Relaxed structures: RhGe on AlAs(001)

The contact is strained to fit the semiconductor's face, in one or more orientations, and the learned potential PET-MAD chose the terminations. DFT then relaxed each cell, with the semiconductor's middle held.

A periodic cell with two interfaces (Al51As42Ge51Rh60), relaxed in r2SCAN:
204
Lattice="4.0138 4.0138 0 -12.0413 12.0413 0 -4.7856 0.7951 38.8755" pbc="T T T"
As 0 2.007 0
As -4.014 6.021 0
As 0 6.021 0
As -8.027 10.034 0
As -4.014 10.034 0
As -8.027 14.048 0
Al -2.007 2.007 1.419
Al -6.021 6.021 1.419
Al -2.007 6.021 1.419
Al -10.034 10.034 1.419
Al -6.021 10.034 1.419
Al -10.034 14.048 1.419
As -2.007 4.014 2.838
As 2.007 4.014 2.838
As -6.021 8.027 2.838
As -2.007 8.027 2.838
As -10.034 12.041 2.838
As -6.021 12.041 2.838
Al -4.014 4.014 4.257
Al 0 4.014 4.257
Al -8.027 8.027 4.257
Al -4.014 8.027 4.257
Al -12.041 12.041 4.257
Al -8.027 12.041 4.257
As -0.019 2.007 5.665
As -3.989 6.009 5.667
As -0.013 6.021 5.657
As -8.015 10.027 5.715
As -4.018 10.031 5.693
As -7.988 14.056 5.685
Al -10.026 14.087 7.04
Al -2.044 1.959 7.067
Al -5.99 5.975 7.084
Al -1.992 6.06 7.105
Al -10.014 9.966 7.16
Al -6.006 10.04 7.171
As -10.015 12.084 8.418
As -1.94 3.967 8.482
As 1.828 4.001 8.528
As -5.946 7.961 8.478
As -1.981 8.03 8.578
As -6.04 12.036 8.695
Al -12.047 12.408 9.645
Al -7.926 7.799 9.941
Al -3.925 3.958 10.053
Al -0.063 3.613 10.249
Al -1.979 5.781 10.328
Al -4.622 8.048 10.56
Ge -9.508 13.083 10.696
Al -6.676 10.859 10.892
Rh -2.136 8.079 11.228
Rh -9.667 15.559 11.184
Rh -7.196 13.275 11.337
Rh 0.156 5.852 11.496
Rh -11.689 13.653 11.714
Rh -3.92 5.931 11.757
Rh -4.457 10.249 11.835
Rh -8.993 11.018 11.858
Rh -1.861 3.807 12.033
Rh -6.846 8.668 12.001
Ge -6.191 6.308 12.384
Ge -9.192 8.599 12.67
Ge -11.594 11.22 12.652
Ge -1.845 1.436 12.791
Ge -4.265 3.8 12.896
Ge -2.974 7.492 13.475
Ge -10.317 14.784 13.524
Ge -7.934 12.383 13.574
Ge -0.731 5.063 13.795
Ge -5.674 9.819 13.91
Rh -5.327 7.402 14.37
Rh -10.357 12.406 14.372
Rh -0.571 2.616 14.514
Rh -8.043 9.976 14.504
Rh -3.132 5.187 14.56
Rh -3.431 9.491 14.866
Rh -5.961 11.969 15.015
Rh -8.34 14.388 14.99
Rh 1.373 4.684 15.053
Rh -1.112 7.168 15.111
Ge -7.457 7.905 15.762
Ge -2.623 3.138 15.889
Ge -9.992 10.414 15.9
Ge -5.118 5.528 15.967
Ge -12.288 12.717 15.952
Ge -4.684 8.291 16.677
Ge 0.087 3.479 16.829
Ge -7.123 10.681 16.815
Ge -9.55 13.114 16.754
Ge -2.361 5.9 16.86
Rh -4.649 10.651 17.541
Rh 0.086 5.916 17.606
Rh -7.175 13.135 17.598
Rh -9.518 15.497 17.65
Rh -2.366 8.347 17.66
Rh -6.659 8.637 18.125
Rh -1.916 3.9 18.216
Rh -4.389 6.36 18.238
Rh -9.154 11.11 18.177
Rh -11.526 13.486 18.223
Ge -1.941 1.454 19.02
Ge -4.35 3.895 19.044
Ge -9.139 8.649 18.955
Ge -6.761 6.3 19.13
Ge -11.565 11.06 19.07
Ge -0.693 5.2 19.926
Ge -5.435 9.89 19.876
Ge -7.846 12.313 19.939
Ge -3.106 7.579 19.987
Ge -10.323 14.76 19.977
Rh -0.741 2.769 20.748
Rh -7.835 9.858 20.716
Rh -3.115 5.151 20.785
Rh -10.266 12.287 20.754
Rh -5.52 7.543 20.87
Rh -2.718 0.74 21.329
Rh -9.837 7.846 21.308
Rh -5.138 3.145 21.392
Rh -12.314 10.311 21.351
Rh -7.531 5.536 21.46
Ge -9.86 10.279 22.114
Ge -12.295 12.769 22.084
Ge -2.73 3.132 22.202
Ge -5.093 5.543 22.272
Ge -7.497 7.934 22.301
Ge 0.029 3.521 23.014
Ge -7.081 10.645 23.026
Ge -2.341 5.867 23.108
Ge -9.572 13.069 23.074
Ge -4.747 8.286 23.245
Rh -13.599 11.542 23.833
Rh -11.085 9.017 23.867
Rh -3.977 1.891 23.975
Rh -8.771 6.723 24.034
Rh -6.28 4.283 24.066
Rh -9.078 11.014 24.404
Rh -11.644 13.571 24.386
Rh -1.921 3.827 24.532
Rh -4.239 6.233 24.615
Rh -6.793 8.759 24.664
Ge -11.549 11.101 25.143
Ge -13.981 13.484 25.361
Ge -4.241 3.874 25.489
Ge -6.773 6.317 25.466
Ge -9.172 8.706 25.456
Ge -10.356 14.795 26.037
Ge -7.95 12.37 26.097
Ge -0.649 4.927 26.236
Ge -2.971 7.528 26.288
Ge -5.678 9.98 26.467
Rh -10.368 12.403 26.822
Rh -12.642 14.649 27.127
Rh -5.301 7.398 27.159
Rh -8.199 10.228 27.207
Rh -2.961 4.941 27.447
Rh -12.432 10.311 27.466
Rh -4.912 2.849 27.633
Rh -7.664 5.615 27.74
Rh -10.069 8.181 27.715
Rh -14.69 12.683 27.663
Al -5.317 5.215 28.146
Al -7.475 8.047 28.211
Al -12.321 12.555 28.336
Al -10.183 10.679 28.65
Al -2.482 2.849 28.76
Al -3.275 7.069 28.817
Al -10.649 14.583 28.835
Al -7.078 10.661 29.286
As -2.765 4.874 30.199
As -6.854 4.941 30.298
As -10.736 8.871 30.337
As -14.8 12.82 30.307
As -10.749 12.683 30.422
As -6.785 8.661 30.548
Al -4.793 4.781 31.67
Al -0.768 4.846 31.69
Al -4.757 8.797 31.836
Al -12.817 12.842 31.791
Al -8.721 12.849 31.789
Al -8.798 8.805 31.858
As -4.783 2.809 33.161
As -8.807 6.791 33.24
As -4.767 6.755 33.187
As -12.813 10.835 33.203
As -8.798 10.848 33.218
As -12.819 14.882 33.166
Al -2.779 2.802 34.618
Al -6.792 6.816 34.618
Al -2.779 6.816 34.618
Al -10.806 10.829 34.618
Al -6.792 10.829 34.618
Al -10.806 14.843 34.618
As -6.792 4.809 36.037
As -2.779 4.809 36.037
As -10.806 8.823 36.037
As -6.792 8.823 36.037
As -14.82 12.836 36.037
As -10.806 12.836 36.037
Al -4.786 4.809 37.456
Al -0.772 4.809 37.456
Al -8.799 8.823 37.456
Al -4.786 8.823 37.456
Al -12.813 12.836 37.456
Al -8.799 12.836 37.456

A periodic cell with two interfaces (Al50As42Ge40Rh51), relaxed in r2SCAN:
183
Lattice="4.0138 8.0275 0 -8.0275 8.0275 0 0.3377 0.3035 35.4027" pbc="T T T"
As 0 2.007 0
As -4.014 6.021 0
As 0 6.021 0
As -4.014 10.034 0
As 0 10.034 0
As -4.014 14.048 0
Al -2.007 6.021 1.419
Al 2.007 6.021 1.419
Al -6.021 10.034 1.419
Al -2.007 10.034 1.419
Al 2.007 10.034 1.419
Al -2.007 14.048 1.419
As -2.007 4.014 2.838
As 2.007 4.014 2.838
As -6.021 8.027 2.838
As -2.007 8.028 2.838
As 2.007 8.028 2.838
As -2.007 12.041 2.838
Al 0 4.014 4.257
Al -4.014 8.027 4.257
Al 0 8.027 4.257
Al 4.014 8.028 4.257
Al -4.014 12.041 4.257
Al 0 12.041 4.257
As -4.06 6.023 5.622
As -0.035 1.985 5.714
As 0.12 6.029 5.718
As 0.07 10.029 5.653
As -4.059 10.064 5.665
As -4.003 14.04 5.746
Al -2.009 6.096 6.899
Al -1.971 10.138 6.969
Al -6.061 10.043 7.143
Al 2.003 9.954 7.203
Al -1.966 13.981 7.156
Al 2.089 5.862 7.304
As -2.153 8.114 8.221
As -1.849 4.151 8.368
As -6.101 7.978 8.54
As -1.693 11.993 8.591
As -5.896 11.891 8.734
As 2.018 7.615 9.192
Rh 1.686 9.956 9.615
Al -4.017 8 9.908
Al -3.708 11.562 9.911
Al -3.541 4.835 9.979
Al -0.827 5.404 10.237
Al -3.604 14.866 10.242
Al -1.454 8.732 10.46
Al -0.188 2.305 10.552
Rh 0.416 7.33 11.043
Rh 1.164 4.253 11.081
Rh -6.22 8.921 11.076
Rh -0.787 11.022 11.073
Rh -5.396 6.011 11.213
Rh -2.574 6.689 11.618
Rh 2.981 8.19 11.582
Rh -3.43 9.796 11.637
Rh -1.945 3.728 11.776
Rh -4.107 13.014 11.846
Ge 0.876 9.543 12.331
Ge -5.476 10.898 12.537
Ge 1.802 6.075 12.624
Ge -3.948 4.731 12.718
Ge -4.669 7.818 12.654
Ge -0.802 7.206 13.331
Ge -7.331 8.782 13.303
Ge -1.682 10.399 13.303
Ge -0.056 4.005 13.362
Ge -2.511 13.586 13.554
Rh -1.384 1.866 14.147
Rh -2.148 5.201 14.301
Rh 3.448 6.797 14.264
Rh -2.921 8.318 14.262
Rh -3.745 11.378 14.28
Rh -0.149 9.152 14.746
Rh -6.586 10.663 14.814
Rh 0.672 5.904 14.875
Rh -5.802 7.566 14.883
Rh -0.941 12.248 14.9
Ge -2.795 3.188 15.697
Ge -3.702 6.413 15.743
Ge 1.927 8.054 15.703
Ge -5.25 12.793 15.693
Ge -4.506 9.576 15.765
Ge -0.281 2.199 16.522
Ge -1.859 8.639 16.497
Ge -1.063 5.435 16.603
Ge -2.683 11.791 16.592
Ge -3.53 15.019 16.584
Rh -5.426 5.912 17.426
Rh 0.199 7.585 17.384
Rh -0.545 10.66 17.386
Rh 1.052 4.258 17.451
Rh -6.227 9.119 17.471
Rh -1.744 3.5 18.027
Rh -2.631 6.78 18.014
Rh 3.029 8.328 18.013
Rh -3.403 9.861 18.015
Rh -4.189 13.075 18.034
Ge -3.886 4.589 18.83
Ge 1.716 6.219 18.833
Ge -4.741 7.804 18.919
Ge 1 9.459 18.899
Ge -5.509 11 18.936
Ge -0.875 7.285 19.662
Ge -1.657 10.381 19.652
Ge -0.009 3.998 19.82
Ge -7.317 8.83 19.758
Ge -2.439 13.566 19.756
Rh -2.145 5.195 20.492
Rh -1.339 1.878 20.64
Rh -2.968 8.4 20.595
Rh -3.781 11.414 20.644
Rh -4.56 14.683 20.567
Rh 0.641 6.091 21.132
Rh -0.076 9.159 21.143
Rh -0.896 12.16 21.115
Rh -5.8 7.543 21.208
Rh 1.404 2.626 21.402
Ge -3.692 6.402 21.958
Ge -5.381 12.797 22.031
Ge -2.704 3.278 22.066
Ge 2.034 8.037 22.117
Ge -4.582 9.515 22.119
Ge -1.157 5.635 22.736
Ge -1.751 8.708 22.837
Ge -3.512 14.923 22.809
Ge -2.708 11.742 22.876
Ge -0.042 2.248 23.443
Rh -1.461 13.732 23.432
Rh -0.491 10.719 23.701
Rh 0.883 4.619 23.772
Rh 0.243 7.556 23.78
Rh -6.025 8.723 24.054
Rh -2.728 6.914 24.225
Rh -3.394 9.875 24.239
Rh -1.815 3.889 24.35
Rh 3.17 8.048 24.352
Rh -4.272 13.081 24.378
Al 1.388 9.659 24.898
Al -5.65 10.952 24.854
Al -3.991 4.771 25.055
Al -0.863 5.969 25.499
Al 1.848 6.303 25.481
Al -2.402 14.395 25.536
Al -1.538 10.354 25.801
As -1.891 8.123 26.746
As -5.875 8.454 26.663
As -1.555 4.047 26.909
As 2.203 8.362 26.891
As -5.483 12.347 26.882
As -1.536 12.426 27.121
Al 0.253 0.41 28.22
Al -3.849 8.304 28.181
Al 0.167 8.266 28.246
Al 0.442 4.3 28.255
Al -3.491 4.328 28.432
Al -3.621 12.379 28.45
As 0.354 2.335 29.735
As 0.334 6.295 29.709
As -3.682 6.377 29.741
As -3.682 10.285 29.706
As 0.329 10.275 29.722
As -3.675 14.452 29.72
Al -1.669 2.31 31.145
Al -5.683 6.324 31.145
Al -1.669 6.324 31.145
Al 2.345 6.324 31.145
Al -5.683 10.338 31.145
Al -1.669 10.338 31.145
As -1.669 4.317 32.564
As -5.683 8.331 32.564
As -1.669 8.331 32.564
As 2.345 8.331 32.564
As -5.683 12.345 32.564
As -1.669 12.345 32.564
Al -3.676 4.317 33.984
Al 0.338 4.317 33.984
Al -7.69 8.331 33.984
Al -3.676 8.331 33.984
Al 0.338 8.331 33.984
Al -3.676 12.345 33.984

A periodic cell with two interfaces (Al64As56Ge38Rh48), relaxed in r2SCAN:
206
Lattice="4.0138 8.0275 0 -12.0413 4.0138 0 0.1856 0.124 35.1313" pbc="T T T"
As -4.014 2.007 0
As 0 2.007 0
As -8.027 6.021 0
As -4.014 6.021 0
As 0 6.021 0
As -8.027 10.034 0
As -4.014 10.034 0
Al -2.007 2.007 1.419
Al -10.034 6.021 1.419
Al -6.021 6.021 1.419
Al -2.007 6.021 1.419
Al 2.007 6.021 1.419
Al -6.021 10.034 1.419
Al -2.007 10.034 1.419
As -10.034 4.014 2.838
As -6.021 4.014 2.838
As -2.007 4.014 2.838
As 2.007 4.014 2.838
As -6.021 8.028 2.838
As -2.007 8.028 2.838
As 2.007 8.028 2.838
Al -8.027 4.014 4.257
Al -4.014 4.014 4.257
Al 0 4.014 4.257
Al -8.027 8.027 4.257
Al -4.014 8.028 4.257
Al 0 8.027 4.257
Al 4.014 8.028 4.257
As -0.053 2.015 5.647
As -8.002 6.005 5.642
As -3.943 10.025 5.641
As -3.967 6.011 5.712
As -0.075 6.068 5.725
As -8.035 10.044 5.685
As -3.99 1.997 5.753
Al -10.052 6.015 6.967
Al -5.946 9.991 7.004
Al -6.003 6.061 7.053
Al 1.963 6.188 7.095
Al -2.018 9.875 7.147
Al -1.967 2.036 7.226
Al -2.037 6.077 7.284
As -9.859 4.005 8.33
As 1.86 4.04 8.27
As -6.11 8.043 8.445
As -5.852 3.933 8.588
As -2.056 4.081 8.745
As 2.136 8.109 8.66
As -2.63 8.018 8.855
Al -8.204 8.116 9.699
Al 0.141 3.098 9.81
Al -8.027 4.862 9.759
Al -5.03 1.824 9.893
Al -7.738 11.666 9.892
Rh -3.859 3.873 10.38
Al -5.356 5.708 10.377
Rh -4.608 7.922 10.43
Al -0.478 6.59 10.498
Rh 0.843 8.615 10.74
Rh 1.464 5.089 10.752
Rh -5.316 10.949 10.828
Rh -9.965 6.015 10.901
Rh -6.505 3.483 11.146
Rh -1.302 4.436 11.16
Rh -2.003 8.256 11.3
Rh -0.576 1.36 11.401
Rh -7.279 6.603 11.422
Rh -7.898 9.808 11.447
Al -3.147 6.038 11.909
Ge 2.228 7.108 12.124
Ge -2.605 2.533 12.187
Ge -3.902 9.544 12.199
Ge -9.229 7.853 12.332
Ge -8.56 4.614 12.361
Ge -5.489 7.243 12.947
Ge -4.872 3.855 12.966
Ge 0.387 5.042 12.987
Ge -0.249 8.462 13.072
Ge -6.293 10.463 13.118
Ge -11.038 5.759 13.194
Rh -1.535 6.338 13.776
Rh -2.194 9.811 13.911
Rh -0.935 3.122 13.958
Rh -6.869 5.03 13.998
Rh 3.8 7.683 13.979
Rh -7.518 8.27 13.987
Rh -4.22 5.764 14.36
Rh 1.163 6.978 14.418
Rh -3.576 2.413 14.505
Rh -4.846 9.091 14.498
Rh 1.769 3.716 14.568
Rh -9.588 4.335 14.598
Ge -1.616 1.125 15.345
Ge -2.864 7.801 15.28
Ge -7.556 3.128 15.439
Ge -2.348 4.525 15.382
Ge -8.314 6.41 15.413
Ge -8.915 9.751 15.385
Ge -0.505 6.617 16.129
Ge -5.839 5.307 16.237
Ge -6.488 8.599 16.227
Ge -5.186 1.966 16.325
Ge 0.08 3.305 16.303
Ge -11.27 3.928 16.362
Rh 1.408 5.403 17.133
Rh -4.524 7.354 17.09
Rh 0.793 8.682 17.126
Rh -3.939 4.169 17.23
Rh -9.977 6.018 17.177
Rh -5.204 10.659 17.169
Rh -1.298 4.801 17.668
Rh -7.26 6.711 17.659
Rh -1.856 7.928 17.652
Rh -7.904 9.948 17.683
Rh -0.607 1.433 17.778
Rh -6.54 3.387 17.843
Ge -8.513 4.642 18.517
Ge 2.238 7.285 18.528
Ge -9.248 7.941 18.485
Ge -2.642 2.659 18.602
Ge -3.702 9.295 18.603
Ge -3.19 6.008 18.762
Ge -5.551 7.257 19.316
Ge 0.332 5.276 19.404
Ge -0.162 8.325 19.397
Ge -6.203 10.314 19.387
Ge 0.993 1.87 19.573
Ge -5.092 3.769 19.882
Rh -7.549 8.35 20.229
Rh -6.969 5.343 20.305
Rh -8.137 11.469 20.336
Rh -0.974 3.407 20.373
Rh -2.079 9.415 20.458
Rh -1.541 6.474 20.567
Rh 1.8 3.898 20.825
Rh -9.587 4.207 20.778
Rh -3.514 2.168 20.982
Rh -4.321 6.075 21.034
Rh 1.233 6.932 21.032
Rh -4.839 9.079 20.979
Ge -1.383 1.179 21.218
Al -7.415 3.205 21.454
Al -2.789 4.369 21.79
Ge -8.729 6.209 21.753
Ge -8.778 9.624 21.824
Al -6.263 7.25 22.027
Al -3.121 7.891 22.239
Al -0.467 8.265 22.255
Al 0.072 4.146 22.47
Al -11.261 4.225 22.574
As -3.815 2.251 23.614
As -3.883 9.999 23.576
As -3.776 5.887 23.656
As 0.286 6.26 23.684
As 0.218 2.189 23.944
As -7.773 6.649 23.988
As -7.877 10.336 23.98
Al -5.834 2.099 24.988
Al -1.78 6.171 25.091
Al -1.899 2.109 25.179
Al -5.752 5.998 25.18
Al -5.766 10.048 25.164
Al -9.809 6.249 25.337
Al 2.146 6.249 25.309
As -1.822 8.17 26.53
As -5.846 4.017 26.579
As -9.808 4.102 26.572
As -1.818 4.166 26.56
As -5.785 8.06 26.601
As 2.174 4.225 26.722
As 2.155 8.223 26.707
Al -11.825 4.149 28.02
Al -7.831 4.109 28.028
Al -3.825 4.133 27.992
Al -3.793 8.14 28.017
Al -7.801 8.151 28.042
Al 0.129 8.176 28.047
Al 0.138 4.158 28.063
As -7.837 6.13 29.448
As -3.826 6.132 29.442
As 0.188 2.134 29.458
As -3.834 2.152 29.46
As 0.169 6.167 29.469
As -3.824 10.139 29.457
As -7.828 10.168 29.451
Al -5.835 2.131 30.874
Al -1.821 2.131 30.874
Al -9.849 6.145 30.874
Al -5.835 6.145 30.874
Al -1.821 6.145 30.874
Al 2.193 6.145 30.874
Al -5.835 10.158 30.874
As -9.849 4.138 32.293
As -5.835 4.138 32.293
As -1.821 4.138 32.293
As -9.849 8.152 32.293
As -5.835 8.151 32.293
As -1.821 8.151 32.293
As 2.193 8.151 32.293
Al -11.856 4.138 33.712
Al -7.842 4.138 33.712
Al -3.828 4.138 33.712
Al 0.186 4.138 33.712
Al -7.842 8.151 33.712
Al -3.828 8.151 33.712
Al 0.186 8.151 33.712

A periodic cell with two interfaces (Al39As38Ge32Rh37), relaxed in r2SCAN:
146
Lattice="4.0138 8.0275 0 -8.0275 4.0138 0 4.15 -0.5053 34.4466" pbc="T T T"
As -4.014 2.007 0
As 0 2.007 0
As -4.014 6.021 0
As 0 6.021 0
As -4.014 10.034 0
Al -2.007 2.007 1.419
Al -6.021 6.021 1.419
Al -2.007 6.021 1.419
Al 2.007 6.021 1.419
Al -2.007 10.034 1.419
As -6.021 4.014 2.838
As -2.007 4.014 2.838
As 2.007 4.014 2.838
As -2.007 8.027 2.838
As 2.007 8.027 2.838
Al -4.014 4.014 4.257
Al 0 4.014 4.257
Al -4.014 8.027 4.257
Al 0 8.027 4.257
Al 4.014 8.028 4.257
As 0.046 2.004 5.686
As -4.018 6.026 5.662
As 0.014 6.001 5.698
As -4.021 10.047 5.689
As -0.054 10.023 5.659
Al -2.026 1.944 6.997
Al -2.021 6.02 7.088
Al 2.021 5.981 7.141
Al -5.973 6.023 7.152
Al -2.036 10.063 7.151
As -2.144 3.931 8.384
As -2.107 8.022 8.514
As 1.91 8.017 8.489
As -5.923 4.048 8.618
As 2.176 3.99 8.656
Al -0.066 3.908 9.603
Al 3.965 8.11 9.789
Al -0.12 8.262 9.943
Al -3.89 3.97 10.198
Al -3.87 7.737 10.335
As -0.633 5.908 10.95
As -0.29 2.117 11.302
As -2.928 10.017 11.319
Rh 1.321 3.977 11.756
Rh -2.908 5.916 11.774
Rh -0.484 9.98 11.811
Rh 3.67 7.833 12.187
Ge -5.322 6.132 12.395
Ge 1.03 8.154 12.41
Ge -3.375 3.817 12.83
Ge 2.43 5.887 12.799
Rh -3.942 8.156 13.023
Rh -1.767 2.015 13.285
Rh 0.019 6.024 13.281
Rh -5.801 3.979 13.39
Ge 0.11 3.62 13.888
Ge -1.995 9.584 13.902
Ge -2.111 6.893 14.157
Ge 0.143 0.878 14.391
Rh -0.017 8.457 14.703
Rh 2.038 2.405 14.847
Rh -2.034 4.452 14.764
Rh 3.922 6.426 14.769
Ge -4.5 4.515 15.394
Ge 1.429 6.532 15.365
Ge -2.841 2.336 15.725
Ge 3.178 4.333 15.725
Rh -1.354 10.417 16.247
Rh 0.67 4.41 16.284
Rh -3.314 6.441 16.284
Rh 2.665 8.457 16.254
Ge -1.391 7.989 16.795
Ge 0.609 1.986 16.885
Ge -1.42 5.243 17.237
Ge 4.552 7.233 17.215
Rh 0.534 6.816 17.737
Rh 2.522 0.754 17.775
Rh -1.488 2.807 17.778
Rh 4.515 4.818 17.751
Ge -3.944 2.89 18.248
Ge 2.022 4.916 18.332
Ge 3.71 2.679 18.64
Ge 1.739 8.705 18.68
Rh -0.769 8.812 19.196
Rh 1.222 2.803 19.262
Rh -2.771 4.815 19.295
Rh 3.2 6.789 19.361
Ge 1.082 0.364 19.744
Ge -0.831 6.377 19.763
Ge 5.203 5.646 20.129
Ge -0.865 3.62 20.157
Rh -2.967 7.267 20.629
Rh -0.912 11.288 20.561
Rh 3.039 9.24 20.774
Rh 0.995 5.18 20.896
Ge 2.643 3.345 21.191
Ge 0.578 9.445 21.165
Ge 2.172 7.131 21.717
Ge -3.743 5.149 21.784
Rh 1.787 1.188 22.059
Rh -0.393 7.388 22.142
Rh 3.828 5.272 22.231
Rh -2.191 3.28 22.279
Ge 5.726 6.865 22.585
Ge -0.325 5.04 23.013
Ge -0.21 2.041 23.053
Ge -2.686 7.578 23.058
Rh 1.625 3.658 23.409
Rh 3.5 7.658 23.663
Al 0.71 8.453 23.937
Al -3.691 3.084 24.245
Rh -2.566 5.429 24.164
Rh -1.53 9.423 24.305
Al 2.864 1.569 24.355
Al 2.727 5.497 24.478
Rh 2.367 9.837 24.905
As -1.944 7.372 25.802
As 6.243 7.501 25.82
As 2.161 3.514 25.92
As 2.273 7.622 25.95
As -1.972 3.891 26.092
Al 0.059 7.446 27.247
Al 0.137 3.534 27.316
Al 4.192 3.515 27.317
Al 4.29 7.533 27.37
Al -3.943 3.521 27.464
As 0.149 1.525 28.748
As 0.129 9.458 28.735
As 4.126 1.548 28.808
As 0.155 5.512 28.767
As 4.167 5.515 28.757
Al 2.143 1.502 30.189
Al -1.871 5.515 30.189
Al 2.143 5.515 30.189
Al 6.157 5.515 30.189
Al 2.143 9.529 30.189
As -1.871 3.509 31.608
As 2.143 3.509 31.608
As -1.871 7.522 31.608
As 2.143 7.522 31.608
As 6.157 7.522 31.608
Al -3.878 3.508 33.027
Al 0.136 3.509 33.027
Al 4.15 3.509 33.027
Al 0.136 7.522 33.027
Al 4.15 7.522 33.027
